Relaxed crystal structures

NiPt2S6 (P-31m), relaxed in r2SCAN+rVV10:
{"group": "P-31m", "cell": {"a": 6.025, "c": 5.216}, "sites": [["Ni", "1a", 0, 0, 0], ["Pt", "2c", "1/3", "2/3", 0], ["S", "6k", 0.3216, 0, 0.2322]]}

P20S3 (Pc), relaxed in r2SCAN+rVV10:
{"group": "Pc", "cell": {"a": 11.212, "b": 8.023, "c": 10.856, "beta": 81.03}, "sites": [["P", "2a", 0.1963, 0.7943, 0.346], ["P", "2a", 0.3637, 0.4527, 0.3521], ["P", "2a", 0.5311, 0.1158, 0.3404], ["P", "2a", 0.6979, 0.7845, 0.3415], ["P", "2a", 0.8696, 0.4527, 0.3469], ["S", "2a", 0.2206, 0.0559, 0.3429], ["P", "2a", 0.3877, 0.7258, 0.3454], ["P", "2a", 0.5562, 0.3882, 0.3473], ["P", "2a", 0.7229, 0.0575, 0.3412], ["P", "2a", 0.8901, 0.7268, 0.3359], ["S", "2a", 0.0543, 0.3957, 0.3415], ["S", "2a", 0.9882, 0.0468, 0.1604], ["P", "2a", 0.1705, 0.7363, 0.148], ["P", "2a", 0.3313, 0.3907, 0.1592], ["P", "2a", 0.5017, 0.0572, 0.1446], ["P", "2a", 0.6673, 0.7225, 0.1471], ["P", "2a", 0.8371, 0.387, 0.1517], ["P", "2a", 0.3067, 0.1172, 0.1558], ["P", "2a", 0.4749, 0.7822, 0.1493], ["P", "2a", 0.6452, 0.4491, 0.1514], ["P", "2a", 0.8068, 0.1141, 0.1439], ["P", "2a", 0.9761, 0.7826, 0.1383], ["P", "2a", 0.1423, 0.4627, 0.1561]]}

P15S2 (Pc), relaxed in r2SCAN+rVV10:
{"group": "Pc", "cell": {"a": 16.649, "b": 8.026, "c": 10.826, "beta": 84.91}, "sites": [["S", "2a", 0.1245, 0.7918, 0.343], ["P", "2a", 0.235, 0.4564, 0.3536], ["P", "2a", 0.348, 0.1186, 0.3531], ["P", "2a", 0.459, 0.7859, 0.3591], ["P", "2a", 0.5715, 0.4488, 0.361], ["P", "2a", 0.684, 0.1109, 0.3546], ["P", "2a", 0.7961, 0.7765, 0.3549], ["P", "2a", 0.9121, 0.4407, 0.3573], ["P", "2a", 0.2474, 0.732, 0.3556], ["P", "2a", 0.3637, 0.3927, 0.3568], ["P", "2a", 0.477, 0.0584, 0.3577], ["P", "2a", 0.5883, 0.7225, 0.3575], ["P", "2a", 0.7007, 0.3837, 0.3587], ["P", "2a", 0.8133, 0.0503, 0.3552], ["P", "2a", 0.9254, 0.7156, 0.3481], ["S", "2a", 0.0359, 0.3769, 0.3437], ["S", "2a", 0.9837, 0.0355, 0.1764], ["P", "2a", 0.1015, 0.7216, 0.1566], ["P", "2a", 0.2119, 0.3953, 0.1572], ["P", "2a", 0.3208, 0.0643, 0.157], ["P", "2a", 0.4302, 0.7268, 0.1642], ["P", "2a", 0.5442, 0.3914, 0.1659], ["P", "2a", 0.6562, 0.0527, 0.1591], ["P", "2a", 0.7668, 0.7161, 0.1612], ["P", "2a", 0.8805, 0.3788, 0.164], ["S", "2a", 0.1963, 0.1337, 0.1859], ["P", "2a", 0.301, 0.79, 0.162], ["P", "2a", 0.4152, 0.4534, 0.1631], ["P", "2a", 0.5272, 0.1182, 0.1624], ["P", "2a", 0.6375, 0.7789, 0.1617], ["P", "2a", 0.7515, 0.4426, 0.1636], ["P", "2a", 0.8612, 0.1057, 0.1588], ["P", "2a", 0.9713, 0.773, 0.1506], ["P", "2a", 0.0815, 0.4466, 0.1572]]}

AsP14S2 (Pc), relaxed in r2SCAN+rVV10:
{"group": "Pc", "cell": {"a": 16.695, "b": 8.07, "c": 10.897, "beta": 96.49}, "sites": [["S", "2a", 0.1245, 0.7942, 0.343], ["P", "2a", 0.237, 0.4594, 0.3499], ["As", "2a", 0.3474, 0.1188, 0.3706], ["P", "2a", 0.4629, 0.7849, 0.3628], ["P", "2a", 0.5752, 0.4491, 0.3603], ["P", "2a", 0.6838, 0.1152, 0.3667], ["P", "2a", 0.7995, 0.7644, 0.3615], ["P", "2a", 0.9169, 0.4385, 0.3529], ["P", "2a", 0.2483, 0.7322, 0.3559], ["P", "2a", 0.3668, 0.4062, 0.3595], ["P", "2a", 0.484, 0.0554, 0.3702], ["P", "2a", 0.5912, 0.7198, 0.3618], ["P", "2a", 0.7032, 0.385, 0.3577], ["As", "2a", 0.8206, 0.0523, 0.3728], ["P", "2a", 0.928, 0.7109, 0.3522], ["S", "2a", 0.0384, 0.3763, 0.3374], ["S", "2a", 0.9642, 0.0353, 0.1837], ["P", "2a", 0.0774, 0.7253, 0.1576], ["P", "2a", 0.1899, 0.3987, 0.1523], ["P", "2a", 0.2988, 0.0656, 0.1612], ["P", "2a", 0.4081, 0.7292, 0.1682], ["P", "2a", 0.5213, 0.3881, 0.167], ["P", "2a", 0.6336, 0.0528, 0.1716], ["P", "2a", 0.7446, 0.7158, 0.1679], ["P", "2a", 0.8582, 0.3778, 0.1609], ["S", "2a", 0.177, 0.1377, 0.1791], ["P", "2a", 0.2786, 0.7937, 0.1642], ["P", "2a", 0.3925, 0.4555, 0.1657], ["P", "2a", 0.5047, 0.1155, 0.1745], ["P", "2a", 0.6158, 0.7806, 0.1682], ["P", "2a", 0.729, 0.4421, 0.1629], ["P", "2a", 0.8397, 0.1053, 0.1638], ["P", "2a", 0.9469, 0.7749, 0.1559], ["P", "2a", 0.0597, 0.4511, 0.1532]]}

P28S5 (Pc), relaxed in r2SCAN+rVV10:
{"group": "Pc", "cell": {"a": 16.691, "b": 7.965, "c": 10.882, "beta": 99.02}, "sites": [["S", "2a", 0.1245, 0.7879, 0.343], ["P", "2a", 0.2358, 0.4549, 0.346], ["P", "2a", 0.3488, 0.1196, 0.359], ["P", "2a", 0.4604, 0.7811, 0.363], ["P", "2a", 0.5733, 0.4437, 0.3639], ["P", "2a", 0.6856, 0.1068, 0.3719], ["P", "2a", 0.8004, 0.7677, 0.3695], ["S", "2a", 0.9151, 0.4322, 0.3647], ["P", "2a", 0.2501, 0.7312, 0.3549], ["P", "2a", 0.3654, 0.395, 0.354], ["P", "2a", 0.4786, 0.056, 0.3673], ["P", "2a", 0.5897, 0.718, 0.3664], ["P", "2a", 0.7023, 0.3816, 0.3645], ["P", "2a", 0.8152, 0.0444, 0.3748], ["P", "2a", 0.9295, 0.6975, 0.367], ["S", "2a", 0.9613, 0.0286, 0.2141], ["P", "2a", 0.072, 0.7206, 0.1562], ["P", "2a", 0.1866, 0.4014, 0.1444], ["P", "2a", 0.2949, 0.0668, 0.16], ["P", "2a", 0.4029, 0.7277, 0.1656], ["P", "2a", 0.517, 0.3873, 0.1667], ["P", "2a", 0.6291, 0.0497, 0.1747], ["P", "2a", 0.7397, 0.7123, 0.1745], ["P", "2a", 0.8538, 0.3763, 0.1791], ["S", "2a", 0.173, 0.1379, 0.176], ["P", "2a", 0.2735, 0.7926, 0.1605], ["P", "2a", 0.3875, 0.4518, 0.1596], ["P", "2a", 0.5002, 0.1124, 0.1721], ["P", "2a", 0.6109, 0.7755, 0.1718], ["P", "2a", 0.7226, 0.4358, 0.1692], ["P", "2a", 0.836, 0.1005, 0.1803], ["P", "2a", 0.9417, 0.768, 0.1688], ["S", "2a", 0.0613, 0.4522, 0.1555]]}

P15S2 (Pc), relaxed in r2SCAN+D4:
{"group": "Pc", "cell": {"a": 16.645, "b": 8.019, "c": 10.832, "beta": 84.92}, "sites": [["S", "2a", 0.1245, 0.7916, 0.341], ["P", "2a", 0.2351, 0.4562, 0.3513], ["P", "2a", 0.348, 0.1187, 0.3508], ["P", "2a", 0.4589, 0.7859, 0.3565], ["P", "2a", 0.5713, 0.4487, 0.3583], ["P", "2a", 0.6837, 0.1108, 0.3522], ["P", "2a", 0.7957, 0.7763, 0.3526], ["P", "2a", 0.9117, 0.4406, 0.3551], ["P", "2a", 0.2473, 0.7316, 0.3533], ["P", "2a", 0.3636, 0.3925, 0.3543], ["P", "2a", 0.4769, 0.0582, 0.3551], ["P", "2a", 0.588, 0.7222, 0.3549], ["P", "2a", 0.7002, 0.3835, 0.3563], ["P", "2a", 0.8128, 0.0499, 0.3529], ["P", "2a", 0.9248, 0.7154, 0.3461], ["S", "2a", 0.0354, 0.3767, 0.3419], ["S", "2a", 0.9831, 0.0352, 0.1743], ["P", "2a", 0.101, 0.7211, 0.1552], ["P", "2a", 0.2115, 0.3952, 0.1555], ["P", "2a", 0.3207, 0.0642, 0.1552], ["P", "2a", 0.4299, 0.7266, 0.1622], ["P", "2a", 0.5439, 0.3911, 0.1637], ["P", "2a", 0.6558, 0.0524, 0.1572], ["P", "2a", 0.7664, 0.7158, 0.1593], ["P", "2a", 0.8801, 0.3785, 0.1623], ["S", "2a", 0.1963, 0.1335, 0.1837], ["P", "2a", 0.3009, 0.79, 0.1601], ["P", "2a", 0.4151, 0.4534, 0.1611], ["P", "2a", 0.527, 0.1181, 0.1603], ["P", "2a", 0.6373, 0.7788, 0.1597], ["P", "2a", 0.7513, 0.4424, 0.1617], ["P", "2a", 0.8608, 0.1055, 0.157], ["P", "2a", 0.971, 0.7727, 0.1491], ["P", "2a", 0.0813, 0.4464, 0.1559]]}

P15S2 (P1), relaxed in r2SCAN+rVV10:
{"group": "P1", "cell": {"a": 16.554, "b": 8.001, "c": 5.561, "alpha": 104.22, "beta": 79.97, "gamma": 91.11}, "sites": [["S", "1a", 0.1197, 0.8208, 0.674], ["P", "1a", 0.231, 0.4888, 0.6848], ["P", "1a", 0.3423, 0.1534, 0.6896], ["P", "1a", 0.4537, 0.8184, 0.692], ["P", "1a", 0.5666, 0.4799, 0.6891], ["P", "1a", 0.677, 0.1412, 0.6881], ["P", "1a", 0.7892, 0.8025, 0.6812], ["P", "1a", 0.9062, 0.4659, 0.6778], ["P", "1a", 0.2429, 0.7677, 0.6955], ["P", "1a", 0.3603, 0.4293, 0.6902], ["P", "1a", 0.472, 0.0928, 0.691], ["P", "1a", 0.5836, 0.7546, 0.687], ["P", "1a", 0.6963, 0.4156, 0.6876], ["P", "1a", 0.8069, 0.0787, 0.6838], ["P", "1a", 0.9192, 0.7418, 0.6733], ["S", "1a", 0.0315, 0.4037, 0.655], ["S", "1a", 0.9875, 0.007, 0.3286], ["P", "1a", 0.1085, 0.6925, 0.2913], ["P", "1a", 0.2202, 0.3644, 0.2837], ["P", "1a", 0.3275, 0.0331, 0.29], ["P", "1a", 0.4361, 0.696, 0.2954], ["P", "1a", 0.5508, 0.3571, 0.2911], ["P", "1a", 0.6617, 0.0179, 0.2887], ["P", "1a", 0.7729, 0.6787, 0.2848], ["P", "1a", 0.8868, 0.339, 0.2826], ["S", "1a", 0.2012, 0.1102, 0.3375], ["P", "1a", 0.3062, 0.7591, 0.2977], ["P", "1a", 0.421, 0.4199, 0.2931], ["P", "1a", 0.532, 0.0819, 0.2911], ["P", "1a", 0.6431, 0.7424, 0.2871], ["P", "1a", 0.7568, 0.4037, 0.2884], ["P", "1a", 0.8659, 0.0637, 0.2834], ["P", "1a", 0.9781, 0.7341, 0.2741], ["P", "1a", 0.0895, 0.4138, 0.2798]]}

P15S2 (P-1), relaxed in r2SCAN+rVV10:
{"group": "P-1", "cell": {"a": 16.487, "b": 7.952, "c": 5.556, "alpha": 104.23, "beta": 78.92, "gamma": 94.13}, "sites": [["P", "2i", 0.1156, 0.7145, 0.2163], ["P", "2i", 0.2256, 0.3819, 0.219], ["P", "2i", 0.3385, 0.0518, 0.2048], ["P", "2i", 0.4527, 0.7254, 0.2004], ["P", "2i", 0.5639, 0.3982, 0.1974], ["P", "2i", 0.6789, 0.0704, 0.192], ["P", "2i", 0.7937, 0.7446, 0.1731], ["P", "2i", 0.8939, 0.4061, 0.19], ["S", "2i", 0.126, 0.9803, 0.2111], ["P", "2i", 0.2458, 0.6587, 0.2119], ["P", "2i", 0.3568, 0.3302, 0.2077], ["P", "2i", 0.4694, 0.0035, 0.1999], ["P", "2i", 0.5835, 0.676, 0.1939], ["P", "2i", 0.6948, 0.3497, 0.189], ["P", "2i", 0.8122, 0.0226, 0.1704], ["P", "2i", 0.9218, 0.6824, 0.1738], ["S", "2i", 0.0114, 0.3202, 0.2019]]}

P15S2 (P21/c), relaxed in r2SCAN+rVV10:
{"group": "P2_1/c", "cell": {"a": 16.759, "b": 8.049, "c": 10.91, "beta": 101}, "sites": [["P", "4e", 0.1397, 0.6959, 0.0872], ["P", "4e", 0.2509, 0.3608, 0.0955], ["P", "4e", 0.3622, 0.0267, 0.0937], ["P", "4e", 0.4751, 0.6972, 0.0955], ["P", "4e", 0.5865, 0.3662, 0.1012], ["P", "4e", 0.7002, 0.032, 0.1022], ["P", "4e", 0.8147, 0.7074, 0.0971], ["P", "4e", 0.9252, 0.3706, 0.1073], ["S", "4e", 0.1456, 0.9565, 0.0818], ["P", "4e", 0.2672, 0.6323, 0.0858], ["P", "4e", 0.3795, 0.2991, 0.0986], ["P", "4e", 0.4911, 0.9687, 0.0971], ["P", "4e", 0.6035, 0.6384, 0.096], ["P", "4e", 0.7157, 0.3058, 0.108], ["P", "4e", 0.8298, 0.9797, 0.1003], ["P", "4e", 0.941, 0.6425, 0.0924], ["S", "4e", 0.0454, 0.3003, 0.097]]}
